Relaxed point defects in Na2CaCu2Si2Se6 (C2)

Each is one defect in a periodic cell, named by the atoms that it adds and removes. Nearby atoms may have rearranged, and its site needn't be the most stable one. Unless it was free, the lattice is the bulk crystal's, which may come from another functional.

Cu in place of one Si atom (Ca4Cu9Na8Se24Si7, charge -2, atomic moments summing to 0.7 μB), relaxed in r2SCAN+rVV10:
52
Lattice="5.5839 -5.8255 -7.758 5.5839 5.8255 -7.758 7.9145 -5.8255 7.7189" pbc="T T T"
Cu 11.19 -0.03 -14.25
Na 10.068 -1.937 -11.787
Se 7.852 -1.88 -9.68
Se 11.107 -0.058 -9.71
Se 11.231 -3.958 -9.638
Se 7.9 1.88 -9.646
Cu 8.913 -3.921 -9.074
Cu 15.688 -3.937 -9.113
Si 8.948 -0.022 -8.938
Ca 12.337 -1.947 -7.81
Ca 5.621 -2.051 -7.733
Si 12.32 -5.868 -6.61
Si 8.987 -0.02 -6.606
Cu 15.618 -3.916 -6.395
Cu 5.63 1.846 -6.35
Cu 9.083 -3.82 -6.347
Se 10.049 1.908 -5.964
Se 16.811 -5.846 -5.928
Se 6.794 -3.885 -5.94
Se 13.311 -3.927 -5.902
Se 10.176 -5.882 -5.836
Se 10.199 -1.796 -5.844
Se 6.845 -0.122 -5.839
Se 6.732 3.821 -5.835
Na 4.572 -3.937 -4.055
Na 11.235 -7.895 -3.905
Na 11.212 -3.831 -3.861
Na 7.816 -2.115 -3.932
Na 14.619 -2.053 -3.897
Na 7.833 2.02 -3.947
Se 12.403 -1.873 -1.96
Se 8.859 -0.06 -1.972
Se 2.112 -0.032 -1.95
Se 12.408 -9.798 -1.933
Se 9.017 -7.713 -1.916
Se 12.29 -5.885 -1.937
Se 9.055 -3.933 -1.854
Se 5.576 -1.9 -1.883
Cu 6.725 -3.911 -1.379
Cu 13.488 -3.89 -1.349
Si 10.129 -5.85 -1.186
Si 6.708 -0.042 -1.184
Ca 3.229 -1.884 0.033
Ca 10.205 -1.871 -0.023
Si 10.146 -5.852 1.137
Cu 6.776 -3.943 1.323
Se 11.221 -7.738 1.829
Se 11.207 -3.953 1.817
Se 7.869 -1.907 1.838
Se 7.985 -5.902 1.887
Na 9.016 -3.835 3.85
Si 7.893 -5.844 6.728

Cu in place of one Se atom (Ca4Cu9Na8Se23Si8, charge +1), relaxed in r2SCAN+rVV10:
52
Lattice="5.5839 -5.8255 -7.758 5.5839 5.8255 -7.758 7.9145 -5.8255 7.7189" pbc="T T T"
Si 11.331 -0.134 -14.363
Na 10.128 -2.068 -11.634
Se 11.301 -3.931 -9.69
Se 11.094 -0.063 -9.674
Se 7.838 1.786 -9.638
Se 7.885 -2.026 -9.435
Cu 9.047 -4.265 -9.252
Cu 15.665 -3.935 -9.071
Si 8.96 -0.041 -8.866
Ca 12.355 -1.918 -7.768
Ca 5.508 -2.008 -7.633
Cu 8.579 -2.871 -7.282
Si 11.886 -5.732 -6.616
Si 8.987 -0.004 -6.538
Cu 9.632 -5.027 -6.432
Cu 15.611 -4.043 -6.428
Cu 5.583 1.806 -6.318
Se 7.238 -4.309 -5.879
Se 13.278 -3.986 -5.935
Se 10.042 1.9 -5.869
Se 6.786 3.797 -5.895
Se 17.094 -5.828 -5.809
Se 10.134 -1.858 -5.811
Se 6.829 -0.138 -5.772
Na 14.437 -2.171 -3.936
Na 11.223 -7.964 -3.781
Na 4.476 -3.816 -3.824
Na 11.272 -3.836 -3.786
Na 7.928 -2.096 -3.826
Na 7.914 1.919 -3.845
Se 5.651 -1.91 -1.954
Se 2.099 -0.228 -2.049
Se 9.016 -7.717 -1.89
Se 12.285 -5.933 -1.874
Se 12.425 -9.819 -1.803
Se 9.075 -3.959 -1.789
Se 12.295 -1.938 -1.787
Se 8.88 -0.084 -1.827
Cu 6.744 -3.933 -1.333
Cu 13.453 -3.941 -1.307
Si 10.127 -5.876 -1.108
Si 6.695 -0.034 -1.148
Ca 3.414 -2.035 -0.09
Ca 10.014 -1.918 0.161
Si 10.116 -5.883 1.22
Cu 6.797 -3.88 1.366
Se 11.144 -7.824 1.917
Se 11.184 -3.984 1.929
Se 7.583 -1.734 1.915
Se 7.946 -5.869 1.952
Na 8.933 -3.793 3.865
Si 7.909 -5.925 6.56

Cu in place of one Se atom (Ca4Cu9Na8Se23Si8, charge +3), loosely relaxed in r2SCAN+rVV10:
52
Lattice="5.5839 -5.8255 -7.758 5.5839 5.8255 -7.758 7.9145 -5.8255 7.7189" pbc="T T T"
Si 10.609 0.355 -14.455
Na 9.981 -2.043 -11.569
Se 7.716 -1.825 -9.676
Se 11.034 -0.038 -9.693
Se 11.233 -3.899 -9.453
Se 7.838 1.913 -9.514
Cu 8.85 -3.818 -9.242
Cu 15.625 -3.927 -9.054
Si 8.895 -0.029 -8.889
Ca 12.431 -1.7 -7.719
Ca 5.778 -2.1 -7.483
Cu 8.192 -5.066 -7.155
Cu 10.345 -3.805 -7.165
Si 12.309 -5.926 -6.607
Si 8.946 -0.058 -6.562
Cu 15.572 -3.809 -6.39
Se 13.263 -3.959 -5.915
Se 10.105 -5.88 -5.821
Se 10.1 -1.88 -5.82
Se 10.026 1.823 -5.794
Se 16.615 -5.895 -5.731
Se 6.819 0.002 -5.702
Se 6.594 -4.348 -5.604
Na 14.572 -2.157 -3.879
Na 7.96 -2.065 -3.886
Na 11.283 -7.932 -3.77
Na 11.162 -3.921 -3.842
Na 4.303 -3.825 -3.777
Na 7.916 1.936 -3.798
Se 5.682 -1.877 -2.062
Se 12.24 -1.907 -1.968
Se 9.024 -7.717 -1.892
Se 8.901 -0.071 -1.896
Se 9.015 -4.021 -1.849
Se 12.4 -9.781 -1.625
Se 12.318 -5.934 -1.598
Se 2.129 -0.118 -1.614
Cu 13.434 -3.857 -1.523
Cu 6.689 -3.921 -1.347
Si 13.377 -0.16 -1.172
Si 6.744 -0.073 -1.175
Si 10.07 -5.875 -1.042
Ca 3.707 -2.143 -0.045
Ca 10.015 -2.048 0.02
Cu 12.946 -5.025 0.639
Si 10.09 -5.843 1.29
Cu 6.745 -3.959 1.416
Se 11.238 -7.725 1.948
Se 11.246 -3.963 1.923
Se 7.812 -1.925 1.958
Se 7.968 -5.873 2.139
Na 8.997 -3.831 3.934

Cu in place of one Se atom (Ca4Cu9Na8Se23Si8, charge -1), loosely relaxed in r2SCAN+rVV10:
52
Lattice="5.5839 -5.8255 -7.758 5.5839 5.8255 -7.758 7.9145 -5.8255 7.7189" pbc="T T T"
Si 11.369 -0.029 -14.29
Na 10.024 -1.982 -11.717
Se 7.929 1.82 -9.804
Se 11.295 -3.944 -9.693
Se 11.123 -0.084 -9.677
Se 7.853 -1.898 -9.646
Cu 15.677 -3.904 -9.157
Cu 8.988 -3.911 -9.138
Si 8.945 -0.019 -8.942
Ca 12.4 -1.982 -7.815
Si 12.303 -5.875 -6.643
Si 8.969 -0.059 -6.592
Cu 6.169 3.617 -6.625
Cu 15.683 -3.939 -6.479
Cu 9.029 -3.861 -6.398
Cu 5.566 1.422 -6.365
Se 10.129 -5.909 -5.892
Se 17.01 -5.814 -5.909
Se 13.377 -3.998 -5.903
Se 6.714 -3.826 -5.921
Se 10.194 -1.864 -5.906
Se 9.959 1.912 -5.925
Se 6.898 -0.335 -5.663
Na 7.76 2.024 -4.05
Na 11.311 -7.749 -3.855
Na 4.565 -3.812 -3.931
Na 11.245 -3.791 -3.853
Na 14.585 -2.056 -3.894
Na 7.963 -2.184 -3.803
Se 2.154 -0.002 -1.987
Se 12.412 -9.696 -1.926
Se 9.063 -7.654 -1.947
Se 5.589 -1.899 -1.878
Se 12.43 -1.793 -1.942
Se 8.907 -0.065 -1.934
Se 12.337 -5.638 -1.803
Se 9.049 -3.913 -1.792
Cu 6.71 -3.92 -1.341
Si 6.737 -0.042 -1.211
Si 10.161 -5.802 -1.126
Cu 13.735 -3.586 -0.895
Ca 3.194 -1.988 -0.068
Ca 13.474 -7.721 -0.043
Ca 10.252 -1.914 0.019
Si 10.073 -5.853 1.202
Cu 6.703 -3.932 1.372
Se 7.854 -1.912 1.817
Se 11.188 -7.737 1.854
Se 7.895 -5.912 1.919
Se 11.18 -4.008 1.939
Na 8.968 -3.818 3.847
Si 7.93 -5.748 6.607

Cu in place of one Se atom (Ca4Cu9Na8Se23Si8, charge -3), loosely relaxed in r2SCAN+rVV10:
52
Lattice="5.5839 -5.8255 -7.758 5.5839 5.8255 -7.758 7.9145 -5.8255 7.7189" pbc="T T T"
Si 11.108 -0.04 -14.355
Na 10.056 -2.072 -11.585
Se 11.34 -4.014 -9.721
Se 11.115 -0.039 -9.696
Se 7.927 -1.853 -9.607
Se 7.858 1.831 -9.624
Cu 15.611 -3.917 -9.075
Si 9.008 -0.003 -8.711
Cu 9.182 -3.744 -8.601
Ca 12.213 -2.008 -7.775
Ca 5.709 -1.87 -7.707
Cu 8.606 -4.787 -6.448
Cu 15.859 -3.853 -6.418
Se 9.751 -2.542 -6.359
Cu 5.583 1.785 -6.406
Si 12.338 -5.887 -6.335
Si 9.373 -0.049 -6.344
Cu 10.204 -6.376 -5.996
Se 13.549 -3.882 -5.992
Se 16.867 -5.939 -5.927
Se 6.939 -0.04 -5.87
Se 6.571 3.877 -5.923
Se 6.438 -3.966 -5.779
Na 11.083 -4.002 -4.242
Na 7.881 -2.017 -3.994
Na 14.593 -2.019 -3.971
Na 8.045 1.962 -4.012
Na 11.499 -7.795 -3.846
Na 4.376 -3.892 -3.807
Se 2.091 0.213 -2.057
Se 9.047 -3.954 -1.961
Se 12.415 -1.815 -2.046
Se 8.974 -7.7 -1.924
Se 12.26 -5.826 -1.892
Se 5.65 -1.869 -1.898
Se 8.876 -0.079 -1.894
Se 12.362 -9.684 -1.802
Cu 13.473 -3.841 -1.362
Cu 6.725 -3.895 -1.343
Si 10.074 -5.849 -1.2
Si 6.723 -0.038 -0.993
Ca 3.132 -1.739 -0.23
Ca 10.215 -1.98 -0.145
Si 10.053 -5.828 1.127
Cu 6.774 -3.715 1.393
Se 7.859 -5.814 1.837
Se 11.175 -3.963 1.803
Se 4.516 -3.093 1.793
Se 8.195 -1.857 1.823
Se 11.283 -7.618 1.87
Na 8.983 -3.69 3.828
Si 7.905 -5.771 6.529

Cu in place of one Se atom (Ca4Cu9Na8Se23Si8, charge +2, atomic moments summing to 0.5 μB), loosely relaxed in r2SCAN+rVV10:
52
Lattice="5.5839 -5.8255 -7.758 5.5839 5.8255 -7.758 7.9145 -5.8255 7.7189" pbc="T T T"
Si 10.945 -0.118 -14.191
Na 9.935 -2.001 -11.612
Se 7.699 -1.831 -9.657
Se 11.027 -0.043 -9.687
Se 11.238 -3.892 -9.451
Se 7.842 1.911 -9.541
Cu 8.866 -3.807 -9.243
Cu 15.663 -3.923 -9.067
Si 8.881 -0.032 -8.899
Ca 12.441 -1.712 -7.727
Ca 5.68 -2.198 -7.518
Cu 8.181 -5.035 -7.159
Cu 10.359 -3.798 -7.15
Si 12.304 -5.931 -6.595
Si 8.934 -0.064 -6.575
Cu 15.568 -3.854 -6.396
Se 13.26 -3.967 -5.9
Se 10.106 -5.873 -5.812
Se 16.693 -5.869 -5.767
Se 10.12 -1.859 -5.817
Se 9.984 1.842 -5.813
Se 6.805 -0.049 -5.735
Se 6.637 -4.234 -5.602
Na 7.925 -2.104 -3.895
Na 14.559 -2.107 -3.852
Na 11.27 -7.919 -3.791
Na 4.322 -3.847 -3.839
Na 11.157 -3.849 -3.812
Na 7.861 1.929 -3.82
Se 5.658 -1.873 -2.032
Se 9.026 -7.71 -1.9
Se 12.28 -1.852 -1.928
Se 8.89 -0.059 -1.906
Se 12.408 -9.789 -1.774
Se 9.012 -3.979 -1.813
Se 12.313 -5.909 -1.622
Se 2.125 -0.084 -1.621
Cu 13.436 -3.824 -1.499
Cu 6.676 -3.924 -1.347
Si 6.742 -0.071 -1.163
Si 10.065 -5.857 -1.059
Si 13.374 -0.07 -1.051
Ca 3.631 -2.103 -0.047
Ca 10.068 -1.986 0.038
Cu 12.935 -5.058 0.623
Si 10.076 -5.842 1.272
Cu 6.707 -3.952 1.406
Se 11.193 -7.734 1.935
Se 11.24 -3.975 1.916
Se 7.813 -1.937 1.943
Se 7.95 -5.862 2.113
Na 8.976 -3.836 3.935

Cu in place of one Se atom (Ca4Cu9Na8Se23Si8, charge -2, atomic moments summing to 0.4 μB), relaxed in r2SCAN+rVV10:
52
Lattice="5.5839 -5.8255 -7.758 5.5839 5.8255 -7.758 7.9145 -5.8255 7.7189" pbc="T T T"
Na 10.109 -2.044 -11.692
Se 7.873 1.836 -9.752
Se 7.857 -1.882 -9.676
Se 11.11 -0.084 -9.657
Se 11.254 -3.979 -9.619
Cu 15.67 -3.924 -9.198
Cu 8.935 -3.919 -9.132
Si 8.93 0.005 -8.941
Cu 6.009 2.788 -8.287
Ca 12.349 -1.997 -7.783
Si 5.911 -5.883 -6.577
Si 12.314 -5.899 -6.622
Si 8.947 -0.042 -6.598
Cu 15.748 -4.022 -6.509
Cu 9.03 -3.844 -6.404
Cu 5.629 1.599 -6.194
Cu 6.457 3.712 -6.111
Se 6.701 -3.763 -6.019
Se 10.134 -5.888 -5.874
Se 17.096 -5.881 -5.945
Se 13.423 -4.026 -5.927
Se 10.172 -1.836 -5.869
Se 9.953 1.923 -5.936
Se 6.858 -0.32 -5.739
Na 4.543 -3.887 -3.952
Na 7.736 2.012 -3.987
Na 11.229 -7.808 -3.887
Na 11.235 -3.809 -3.881
Na 14.603 -2.088 -3.917
Na 7.902 -2.179 -3.837
Se 2.137 -0.005 -2.058
Se 12.392 -9.704 -1.993
Se 12.215 -5.762 -1.968
Se 12.414 -1.805 -2.017
Se 8.957 -7.713 -1.948
Se 5.557 -1.914 -1.872
Se 8.881 -0.099 -1.929
Se 9.022 -3.93 -1.818
Cu 6.695 -3.922 -1.346
Si 10.101 -5.869 -1.203
Si 6.714 -0.072 -1.182
Ca 13.438 -7.687 -0.135
Ca 3.158 -1.916 -0.029
Ca 10.292 -1.943 -0.005
Si 10.078 -5.888 1.131
Cu 6.694 -3.959 1.359
Se 11.193 -7.77 1.804
Se 7.863 -1.943 1.813
Se 7.912 -5.926 1.896
Se 11.191 -4.045 1.87
Na 8.99 -3.819 3.812
Si 7.916 -5.767 6.576

Si in place of one Na atom (Ca4Cu8Na7Se24Si9, charge +1), relaxed in r2SCAN+rVV10:
52
Lattice="5.5839 -5.8255 -7.758 5.5839 5.8255 -7.758 7.9145 -5.8255 7.7189" pbc="T T T"
Si 11.212 -0.046 -14.288
Na 10.064 -2.229 -11.647
Se 11.066 0.008 -9.909
Se 7.91 1.851 -9.784
Se 11.266 -3.962 -9.654
Se 7.82 -1.925 -9.657
Cu 8.96 -3.925 -9.076
Cu 15.645 -3.892 -9.087
Si 8.92 -0.052 -9
Ca 12.356 -1.939 -7.835
Ca 5.577 -1.94 -7.703
Si 9 -0.005 -6.668
Si 12.322 -5.852 -6.622
Cu 8.978 -3.927 -6.385
Cu 15.716 -3.883 -6.375
Cu 5.586 1.905 -6.449
Se 13.392 -3.932 -5.955
Se 10.089 -1.885 -5.966
Se 10.077 1.89 -5.997
Se 6.854 -0.024 -5.88
Se 6.726 3.906 -5.872
Se 10.167 -5.903 -5.847
Se 6.642 -3.967 -5.753
Se 16.981 -5.807 -5.658
Na 11.229 -7.901 -3.905
Si 4.486 -4.072 -3.88
Na 11.228 -3.825 -3.904
Na 7.921 -1.999 -3.893
Na 14.536 -1.998 -3.921
Na 7.909 1.986 -3.901
Se 12.296 -5.903 -1.969
Se 5.623 -1.873 -1.989
Se 9.008 -7.686 -1.947
Se 9.069 -3.936 -1.861
Se 8.915 -0.058 -1.921
Se 2.108 -0.028 -1.891
Se 12.384 -9.767 -1.815
Se 12.373 -1.89 -1.843
Cu 6.742 -3.884 -1.443
Cu 13.487 -3.93 -1.421
Si 10.142 -5.853 -1.192
Si 6.746 -0.039 -1.191
Ca 3.384 -1.941 -0.073
Ca 10.101 -1.938 0.018
Si 10.132 -5.861 1.135
Cu 6.817 -3.891 1.28
Se 11.192 -3.957 1.839
Se 11.25 -7.696 1.933
Se 7.962 -5.885 1.861
Se 7.87 -1.86 1.894
Na 8.965 -3.85 3.851
Si 7.877 -5.835 6.616

Si in place of one Na atom (Ca4Cu8Na7Se24Si9, charge +3), relaxed in r2SCAN+rVV10:
52
Lattice="5.5839 -5.8255 -7.758 5.5839 5.8255 -7.758 7.9145 -5.8255 7.7189" pbc="T T T"
Si 11.206 0.057 -14.221
Si 10.055 -1.131 -11.648
Se 8.315 -1.921 -10.288
Se 11.11 0.069 -9.915
Se 11.364 -4.026 -9.811
Se 7.832 1.918 -9.734
Cu 9.084 -4.015 -9.258
Si 8.902 0.062 -9.077
Cu 15.677 -3.883 -9.035
Ca 12.366 -2.062 -7.904
Si 8.949 -0.081 -6.744
Si 12.281 -5.891 -6.611
Cu 8.953 -4.003 -6.55
Cu 15.56 -3.788 -6.366
Cu 5.441 1.814 -6.281
Se 10.047 -1.964 -6.125
Se 10.01 1.84 -6.103
Se 10.11 -5.947 -5.862
Se 13.295 -3.968 -5.894
Se 6.83 -0.042 -5.903
Se 6.691 -3.911 -5.808
Se 16.912 -5.762 -5.666
Se 6.213 3.901 -5.25
Na 11.222 -7.937 -3.914
Na 11.226 -3.864 -3.913
Na 4.469 -3.431 -3.888
Na 8.041 -1.986 -3.902
Na 14.396 -1.981 -3.927
Na 8.066 1.832 -3.889
Se 9.029 -7.719 -1.98
Se 12.338 -5.954 -1.964
Se 5.724 -1.855 -1.989
Se 9.15 -3.981 -1.942
Se 2.109 -0.041 -1.882
Se 9.011 -0.089 -1.826
Se 12.426 -9.818 -1.715
Se 12.392 -1.967 -1.701
Cu 6.895 -3.786 -1.437
Cu 13.485 -4.007 -1.269
Si 10.168 -5.898 -1.215
Si 6.825 -0.018 -1.177
Ca 3.508 -1.933 -0.161
Ca 13.346 -7.764 0.096
Ca 10.066 -2.066 0.069
Si 10.029 -5.84 1.108
Cu 6.761 -3.877 1.225
Se 7.841 -5.913 1.753
Se 11.134 -7.67 1.933
Se 7.831 -1.889 1.917
Se 11.073 -4.018 1.978
Na 8.797 -3.992 3.828
Si 7.905 -5.912 6.68

Si in place of one Na atom (Ca4Cu8Na7Se24Si9, charge -1), relaxed in r2SCAN+rVV10:
52
Lattice="5.5839 -5.8255 -7.758 5.5839 5.8255 -7.758 7.9145 -5.8255 7.7189" pbc="T T T"
Si 11.173 -0.052 -14.332
Na 10.058 -2.073 -11.588
Se 7.994 1.815 -9.704
Se 11.247 -3.936 -9.57
Se 7.715 -1.927 -9.516
Se 11.14 -0.225 -9.547
Cu 15.672 -3.875 -9.264
Cu 8.916 -3.912 -9.062
Si 8.96 -0.13 -8.897
Ca 12.433 -1.972 -7.696
Si 12.416 -5.839 -6.601
Si 8.957 -0.031 -6.59
Cu 8.941 -3.947 -6.403
Cu 5.667 2.023 -6.426
Se 6.591 -3.907 -5.986
Se 16.905 -6.143 -5.94
Se 10.244 -5.865 -5.858
Se 13.56 -3.96 -5.893
Se 10.052 -1.902 -5.872
Se 6.784 0.009 -5.868
Se 10.045 1.859 -5.904
Cu 15.971 -4.022 -5.773
Se 6.805 4.002 -5.83
Si 4.293 -3.927 -3.951
Na 11.283 -3.757 -3.992
Na 7.677 -1.979 -3.996
Na 11.241 -7.906 -3.926
Na 14.432 -1.871 -3.934
Na 7.834 2.036 -3.863
Se 8.901 -3.936 -2.339
Se 12.286 -5.83 -2.147
Se 9.009 -7.655 -1.959
Se 8.904 -0.047 -2
Se 5.645 -1.86 -1.851
Se 12.381 -1.899 -1.911
Se 2.122 -0.055 -1.896
Se 12.421 -9.744 -1.844
Cu 6.664 -3.969 -1.484
Cu 13.554 -3.926 -1.503
Si 10.087 -5.664 -1.395
Si 6.775 -0.004 -1.161
Ca 9.978 -2.19 -0.219
Ca 3.4 -1.946 -0.019
Ca 13.005 -7.612 0.168
Si 10.368 -5.852 0.865
Cu 6.765 -3.961 1.21
Se 8.158 -5.817 1.722
Se 11.268 -3.865 1.733
Se 7.874 -1.929 1.824
Se 11.435 -7.867 2.727
Na 9.1 -3.843 3.797
Si 7.883 -5.845 6.588

Si in place of one Na atom (Ca4Cu8Na7Se24Si9, charge -3), loosely relaxed in r2SCAN+rVV10:
52
Lattice="5.5839 -5.8255 -7.758 5.5839 5.8255 -7.758 7.9145 -5.8255 7.7189" pbc="T T T"
Si 11.283 -0.005 -14.374
Na 10.144 -2.133 -11.724
Si 8.678 1.693 -10.628
Se 7.857 -1.848 -9.725
Se 11.451 -0.537 -9.683
Se 11.285 -3.993 -9.589
Cu 15.777 -3.989 -9.359
Cu 8.983 -3.856 -9.178
Si 9.268 -0.069 -9.242
Se 7.261 2.19 -8.758
Ca 5.643 -1.755 -7.795
Ca 12.498 -2.208 -7.643
Si 9.079 0.072 -6.865
Si 12.459 -5.737 -6.601
Cu 9.054 -3.841 -6.5
Cu 5.774 2.005 -6.521
Se 6.729 -3.871 -6.052
Se 17.048 -5.984 -5.982
Se 10.131 -1.792 -5.968
Se 10.153 1.936 -6.035
Se 6.98 -0.007 -5.88
Se 10.276 -5.771 -5.795
Se 6.871 4.051 -5.793
Se 13.572 -3.976 -5.608
Cu 15.962 -4.038 -5.087
Na 11.248 -7.857 -3.97
Na 11.139 -3.694 -3.938
Na 7.902 1.939 -3.897
Na 7.47 -2.052 -3.831
Na 14.569 -1.979 -3.722
Se 4.917 -2.678 -2.401
Se 12.185 -5.786 -2.055
Se 12.15 -1.546 -2.135
Se 8.86 -0.065 -1.967
Se 2.161 0.023 -2.01
Se 12.522 -9.624 -1.895
Se 9.034 -7.782 -1.948
Se 8.942 -3.934 -1.898
Cu 6.602 -4.137 -1.658
Si 10.054 -5.862 -1.255
Cu 12.848 -3.623 -1.308
Si 6.631 -0.236 -1.141
Ca 10.079 -1.89 -0.102
Ca 3.591 -1.73 -0.061
Si 10.222 -5.896 1.062
Cu 6.896 -3.891 1.231
Se 11.326 -3.921 1.606
Se 11.332 -7.697 1.806
Se 8.08 -5.861 1.885
Se 7.931 -1.858 1.891
Na 9.124 -3.77 3.766
Si 7.933 -5.762 6.525

Si in place of one Na atom (Ca4Cu8Na7Se24Si9, charge +2, atomic moments summing to 0.7 μB), loosely relaxed in r2SCAN+rVV10:
52
Lattice="5.5839 -5.8255 -7.758 5.5839 5.8255 -7.758 7.9145 -5.8255 7.7189" pbc="T T T"
Si 11.197 0.027 -14.274
Si 10.054 -1.666 -11.647
Se 7.956 -1.859 -9.956
Se 11.069 -0.064 -9.911
Se 11.239 -3.986 -9.747
Se 7.861 1.929 -9.67
Cu 8.934 -3.9 -9.169
Cu 15.632 -3.906 -9.041
Si 8.911 0.028 -9.026
Ca 12.344 -1.998 -7.87
Si 8.993 -0.042 -6.694
Si 12.298 -5.861 -6.614
Cu 8.957 -3.951 -6.472
Cu 15.67 -3.887 -6.353
Cu 5.594 1.929 -6.365
Se 10.075 -1.922 -6.014
Se 10.071 1.855 -6.024
Se 13.366 -3.951 -5.928
Se 6.66 -3.895 -5.874
Se 6.847 -0.031 -5.908
Se 10.147 -5.894 -5.829
Se 16.955 -5.889 -5.668
Se 6.576 3.967 -5.586
Na 11.222 -7.916 -3.912
Na 11.225 -3.81 -3.913
Na 4.473 -3.594 -3.888
Na 7.914 -2.007 -3.901
Na 14.522 -2.003 -3.923
Na 7.969 1.893 -3.891
Se 9.013 -7.706 -1.958
Se 12.297 -5.894 -1.996
Se 9.075 -3.958 -1.903
Se 5.601 -1.894 -1.901
Se 8.906 -0.074 -1.884
Se 2.097 -0.032 -1.878
Se 12.369 -9.796 -1.797
Se 12.365 -1.92 -1.81
Cu 6.775 -3.89 -1.461
Cu 13.481 -3.951 -1.341
Si 10.145 -5.864 -1.211
Si 6.73 -0.031 -1.186
Ca 13.515 -7.75 -0.069
Ca 10.093 -1.997 0.041
Ca 3.339 -1.925 0.003
Si 10.123 -5.855 1.118
Cu 6.811 -3.901 1.228
Se 11.256 -7.715 1.842
Se 7.946 -5.899 1.816
Se 11.199 -3.983 1.914
Se 7.845 -1.876 1.892
Na 8.889 -3.929 3.828
Si 7.866 -5.868 6.628

Si in place of one Na atom (Ca4Cu8Na7Se24Si9, charge -2, atomic moments summing to 0.4 μB), loosely relaxed in r2SCAN+rVV10:
52
Lattice="5.5839 -5.8255 -7.758 5.5839 5.8255 -7.758 7.9145 -5.8255 7.7189" pbc="T T T"
Si 11.178 -0.055 -14.407
Na 10.002 -1.905 -11.649
Se 11.252 -3.893 -9.577
Se 7.711 -1.887 -9.54
Se 11.14 -0.232 -9.47
Se 7.952 1.88 -9.508
Cu 15.716 -3.87 -9.25
Cu 8.915 -3.877 -9.108
Si 8.954 -0.115 -8.849
Ca 12.457 -2.017 -7.647
Si 12.44 -5.818 -6.591
Si 8.957 -0.044 -6.55
Cu 8.921 -3.949 -6.429
Cu 5.657 2.011 -6.424
Se 16.901 -6.17 -6.199
Se 6.596 -3.936 -6.006
Se 6.775 -0.008 -5.852
Se 10.067 1.842 -5.876
Se 6.803 3.996 -5.863
Se 10.266 -5.839 -5.838
Se 13.595 -3.993 -5.813
Se 10.049 -1.922 -5.846
Cu 16.023 -4.063 -5.747
Na 11.289 -3.765 -3.978
Na 7.621 -2.007 -3.992
Na 11.251 -7.893 -3.937
Na 14.496 -1.934 -3.916
Na 7.822 2.042 -3.865
Si 4.106 -3.906 -3.747
Se 8.877 -3.956 -2.365
Se 12.273 -5.838 -2.132
Se 12.394 -1.883 -1.985
Se 8.898 -0.024 -1.992
Se 12.463 -9.743 -1.916
Se 9.013 -7.668 -1.94
Se 5.631 -1.823 -1.895
Se 2.174 -0.056 -1.934
Cu 6.606 -3.947 -1.538
Cu 13.493 -3.923 -1.456
Si 10.071 -5.662 -1.374
Si 6.768 0.028 -1.142
Ca 10 -2.216 -0.273
Ca 3.464 -1.899 0.026
Ca 12.966 -7.664 0.192
Si 10.413 -5.884 0.885
Cu 6.789 -4.013 1.19
Se 11.261 -3.864 1.727
Se 8.187 -5.86 1.75
Se 7.874 -1.955 1.774
Se 11.426 -7.862 2.701
Na 9.112 -3.848 3.767
Si 7.928 -5.844 6.526

Si in place of one Na atom (Ca4Cu8Na7Se24Si9, charge -4, atomic moments summing to 0.4 μB), loosely relaxed in r2SCAN+rVV10:
52
Lattice="5.5839 -5.8255 -7.758 5.5839 5.8255 -7.758 7.9145 -5.8255 7.7189" pbc="T T T"
Si 11.274 -0.006 -14.375
Na 10.154 -2.06 -11.692
Si 8.763 1.771 -10.612
Se 11.224 -4.058 -9.656
Se 7.873 -1.804 -9.734
Se 11.468 -0.522 -9.591
Cu 15.838 -3.955 -9.354
Cu 8.933 -3.844 -9.187
Si 9.274 0.012 -9.209
Se 7.201 2.086 -8.745
Ca 5.679 -1.72 -7.794
Ca 12.481 -2.355 -7.648
Si 9.072 0.057 -6.838
Si 12.399 -5.719 -6.721
Cu 5.75 1.99 -6.552
Cu 9.024 -3.842 -6.508
Se 17.039 -5.969 -5.991
Se 6.703 -3.864 -6.034
Se 10.152 1.919 -6.008
Se 10.134 -1.815 -5.945
Se 10.226 -5.796 -5.847
Se 6.976 -0.006 -5.832
Se 6.856 4.05 -5.782
Se 13.616 -4.01 -5.558
Cu 15.995 -4.003 -5.049
Na 11.239 -7.829 -3.993
Na 11.177 -3.757 -3.971
Na 7.885 1.935 -3.871
Na 7.607 -2.029 -3.847
Na 14.545 -1.999 -3.712
Se 5.029 -2.583 -2.401
Se 12.138 -1.544 -2.142
Se 12.168 -5.793 -2.047
Se 2.161 -0.007 -2.011
Se 12.574 -9.602 -1.898
Se 9.032 -7.78 -1.934
Se 8.971 -3.918 -1.916
Se 8.905 -0.007 -1.95
Cu 6.638 -4.12 -1.642
Si 6.59 -0.339 -1.268
Si 10.045 -5.855 -1.246
Cu 12.78 -3.61 -1.233
Ca 10.068 -1.868 -0.103
Ca 3.539 -1.824 -0.074
Si 10.211 -5.892 1.071
Cu 6.899 -3.901 1.243
Se 11.293 -3.912 1.634
Se 11.354 -7.683 1.783
Se 7.894 -1.838 1.846
Se 8.059 -5.893 1.864
Na 9.121 -3.751 3.748
Si 7.935 -5.77 6.523
